Relaxed point defects in LiUAsO6 (P-1)

Each is one defect in a periodic cell, named by the atoms that it adds and removes. Nearby atoms may have rearranged, and its site needn't be the most stable one. Unless it was free, the lattice is the bulk crystal's, which may come from another functional.

N in place of one O atom (As8Li8NO47U8, charge +1, atomic moments summing to 1.4 μB), loosely relaxed in r2SCAN:
72
Lattice="8.7489 5.1127 0.0341 -2.6784 10.3332 0.0791 0.0688 -5.4662 9.9862" pbc="T T T"
U 8.62 5.124 0.141
U 3.697 5.16 0.088
O 6.657 8.639 0.339
O 1.584 8.706 0.294
O 2.93 3.546 0.353
O 5.102 13.891 0.516
O -1.297 9.509 1.612
O 0.019 4.396 1.694
O 2.303 5.995 1.709
O 3.757 9.504 1.707
O 6.042 11.116 1.671
O 0.99 11.15 1.662
O 5.014 4.473 1.821
O 7.344 5.993 1.773
Li 3.747 2.818 2.314
Li 2.467 7.963 2.334
Li 7.482 7.983 2.372
Li 6.063 13.085 2.412
As 1.294 4.992 2.648
As -0.021 10.131 2.573
As 5.04 10.13 2.635
As 6.331 5.011 2.747
O 2.17 3.71 3.335
O 0.878 8.886 3.287
O 7.208 3.71 3.376
O 5.925 8.886 3.367
O 1.933 0.705 3.705
O 4.399 11.093 3.848
O 0.64 5.939 3.872
O 4.754 2.343 3.971
O -0.286 2.448 4.023
O 5.827 5.98 4.02
O 3.512 7.576 4.034
O -1.594 7.688 3.997
U 1.239 2.342 4.996
U 6.232 2.341 5.03
U -0.096 7.646 5.021
U 4.967 7.655 5.123
O 2.727 2.25 6.023
O 7.721 2.336 6.073
O 1.376 7.57 6.09
O 1.81 -1.077 6.204
O 5.41 4.018 6.169
O 0.598 4.108 6.186
O 4.019 9.271 6.242
O 6.42 7.782 6.252
O 0.249 1.085 6.725
O -1.094 6.285 6.723
O 5.263 1.133 6.827
O 3.994 6.294 6.771
As -0.079 5.091 7.338
As 1.146 -0.166 7.448
As 4.807 4.955 7.42
As 6.125 -0.168 7.465
Li 0.011 -3.141 7.693
Li -1.342 1.771 7.686
Li 3.679 1.992 7.775
Li 2.414 7.218 7.791
N -1.237 4.04 8.339
O 0.134 -1.177 8.376
O 5.152 -1.17 8.433
O 7.484 0.357 8.366
O 2.405 0.451 8.407
O 3.765 3.988 8.359
O 6.119 5.487 8.365
O 1.081 5.669 8.415
O -0.523 1.298 9.664
O 0.839 -3.929 9.755
O 4.548 1.298 9.807
O 3.266 6.433 9.788
U -1.258 -0.327 10.003
U 2.471 4.833 10.05

Mg in place of one Li atom (As8Li7MgO48U8, charge -1, atomic moments summing to 1.9 μB), loosely relaxed in r2SCAN:
72
Lattice="8.7489 5.1127 0.0341 -2.6784 10.3332 0.0791 0.0688 -5.4662 9.9862" pbc="T T T"
U -0.009 0.032 0.027
U 3.711 5.149 0.059
U 7.411 10.249 0.098
O 2.932 3.533 0.329
O 1.592 8.7 0.308
O 6.633 8.629 0.392
O 5.291 13.85 0.381
O 0.052 4.401 1.721
O 5.088 4.371 1.709
O 2.328 6.008 1.711
O 7.376 5.979 1.72
O 3.748 9.518 1.722
O -1.287 9.555 1.716
O 6.021 11.139 1.717
O 1.013 11.156 1.722
Li 3.788 2.812 2.292
Li 2.446 7.984 2.325
Li 7.474 7.957 2.359
Li 6.125 13.13 2.368
As 1.338 4.995 2.655
As 6.366 4.976 2.653
As 0.002 10.149 2.65
As 5.027 10.131 2.66
O 2.243 3.72 3.317
O 7.255 3.699 3.333
O 0.882 8.87 3.333
O 5.924 8.876 3.365
O 2.04 0.738 3.818
O 0.703 5.884 3.932
O 5.723 5.899 3.895
O 4.368 11.063 3.892
O -0.234 2.444 3.98
O 4.784 2.419 3.982
O -1.589 7.598 3.989
O 3.429 7.608 4.007
U 1.266 2.414 5.01
U 6.271 2.384 5.029
U -0.113 7.596 5.056
U 4.92 7.585 5.069
O 7.761 2.35 6.072
O 2.736 2.384 6.09
O 1.348 7.593 6.143
O 1.726 -1.049 6.158
O 5.508 4.075 6.222
O 6.427 7.55 6.181
O 0.416 4.002 6.3
O 4.132 9.247 6.287
O 0.216 1.129 6.804
O 5.279 1.11 6.757
O -1.109 6.264 6.769
O 3.92 6.264 6.77
As 1.121 -0.174 7.449
As 6.163 -0.163 7.448
As 4.83 5.005 7.441
As -0.203 5.024 7.475
Li 0.001 -3.155 7.725
Mg -1.29 2.04 7.807
Li 3.737 2.004 7.777
Li 2.376 7.197 7.813
O 0.109 -1.18 8.369
O 5.159 -1.167 8.387
O 2.402 0.438 8.373
O 7.451 0.442 8.379
O -1.21 3.994 8.417
O 3.864 3.999 8.409
O 1.065 5.641 8.411
O 6.123 5.648 8.36
O 0.876 -3.842 9.71
O -0.525 1.336 9.656
O 4.553 1.298 9.755
O 3.242 6.459 9.791
U 2.462 4.844 10.056

Mg in place of one Li atom (As8Li7MgO48U8, atomic moments summing to 1 μB), loosely relaxed in r2SCAN:
72
Lattice="8.7489 5.1127 0.0341 -2.6784 10.3332 0.0791 0.0688 -5.4662 9.9862" pbc="T T T"
U 8.731 5.133 0.047
U 3.704 5.139 0.05
U 7.402 10.247 0.085
O 2.918 3.532 0.3
O 1.58 8.702 0.305
O 6.618 8.631 0.357
O 5.288 13.842 0.35
O 0.034 4.394 1.709
O 5.067 4.359 1.699
O 2.319 5.994 1.695
O 7.362 5.961 1.699
O -1.306 9.548 1.709
O 3.732 9.526 1.715
O 0.998 11.149 1.711
O 6.023 11.127 1.71
Li 3.776 2.802 2.296
Li 2.428 7.977 2.322
Li 7.464 7.949 2.352
Li 6.114 13.121 2.372
As 1.319 4.993 2.643
As 6.348 4.967 2.64
As -0.017 10.147 2.642
As 5.017 10.129 2.653
O 2.219 3.721 3.318
O 7.235 3.693 3.327
O 0.86 8.87 3.335
O 5.897 8.861 3.355
O 2.019 0.746 3.803
O 0.68 5.902 3.907
O 5.702 5.9 3.876
O 4.367 11.071 3.883
O -0.245 2.446 3.977
O 4.772 2.412 3.988
O -1.598 7.607 4
O 3.41 7.595 4.016
U 1.252 2.41 5.001
U 6.265 2.38 5.024
U -0.122 7.595 5.051
U 4.912 7.576 5.059
O 2.722 2.372 6.068
O 7.757 2.351 6.056
O 6.426 7.547 6.145
O 1.339 7.583 6.123
O 1.73 -1.06 6.155
O 5.496 4.061 6.22
O 0.418 4.002 6.286
O 4.126 9.224 6.282
O 5.282 1.1 6.744
O 0.217 1.126 6.794
O -1.105 6.265 6.757
O 3.921 6.262 6.762
As 1.122 -0.175 7.441
As 6.161 -0.174 7.438
As 4.822 4.997 7.436
As -0.205 5.02 7.463
Li 0.002 -3.151 7.708
Mg -1.303 2.04 7.781
Li 3.728 2 7.761
Li 2.369 7.192 7.799
O 0.107 -1.175 8.366
O 5.15 -1.167 8.383
O 2.405 0.438 8.366
O 7.452 0.43 8.367
O -1.216 3.992 8.403
O 3.851 3.998 8.407
O 1.063 5.635 8.403
O 6.121 5.642 8.351
O -0.531 1.332 9.649
O 0.869 -3.856 9.714
O 4.549 1.281 9.768
O 3.233 6.45 9.795
U 2.45 4.842 10.051

F in place of one O atom (As8FLi8O47U8, atomic moments summing to 1 μB), loosely relaxed in r2SCAN:
72
Lattice="8.7489 5.1127 0.0341 -2.6784 10.3332 0.0791 0.0688 -5.4662 9.9862" pbc="T T T"
U 7.391 10.232 0.092
U 2.374 10.304 0.081
O 2.916 3.527 0.275
O 1.586 8.697 0.325
O 6.598 8.589 0.354
O 5.278 13.836 0.379
O 5.065 4.346 1.673
O 0.036 4.389 1.692
O 7.365 5.946 1.675
O 2.323 5.983 1.672
O 3.708 9.532 1.747
O -1.325 9.553 1.734
O 0.98 11.144 1.723
O 6.023 11.109 1.721
Li 3.776 2.796 2.294
Li 7.432 7.93 2.333
Li 2.424 7.973 2.337
Li 6.103 13.138 2.404
As 1.323 4.984 2.627
As 6.346 4.958 2.615
As 5.006 10.131 2.674
As -0.033 10.151 2.668
O 2.218 3.714 3.307
O 7.234 3.696 3.32
O 0.848 8.871 3.35
O 5.869 8.852 3.378
O 2.01 0.751 3.834
O 5.69 5.901 3.839
O 0.684 5.91 3.875
O 4.37 11.089 3.899
O 4.776 2.43 3.994
O -0.254 2.46 3.972
O -1.609 7.59 4.023
O 3.403 7.554 4.029
U 1.229 2.428 5.021
U 6.262 2.404 5.04
U 4.895 7.541 5.063
U -0.123 7.57 5.067
O 2.714 2.404 6.067
O 7.751 2.375 6.079
O 1.36 7.55 6.117
O 6.394 7.524 6.09
O 1.762 -1.104 6.194
O 5.481 4.071 6.242
O 4.11 9.217 6.248
O 0.425 4.059 6.251
O 0.252 1.124 6.732
O 5.285 1.098 6.747
O -1.099 6.278 6.784
O 3.947 6.266 6.809
As 1.129 -0.153 7.424
As 6.165 -0.186 7.421
As -0.215 5.009 7.479
As 4.843 4.996 7.491
Li 0.013 -3.155 7.722
Li -1.314 2.071 7.669
Li 3.721 2.008 7.76
Li 2.368 7.169 7.807
O 5.152 -1.177 8.37
O 0.12 -1.121 8.392
O 7.464 0.399 8.351
O 2.42 0.452 8.356
O -1.23 4.011 8.417
O 3.828 3.998 8.43
O 1.072 5.614 8.417
O 6.13 5.595 8.429
O 0.862 -3.874 9.712
F -0.417 1.501 9.733
O 4.553 1.267 9.768
O 3.219 6.449 9.825
U 3.768 -0.334 10.013
U 6.134 9.974 10.095
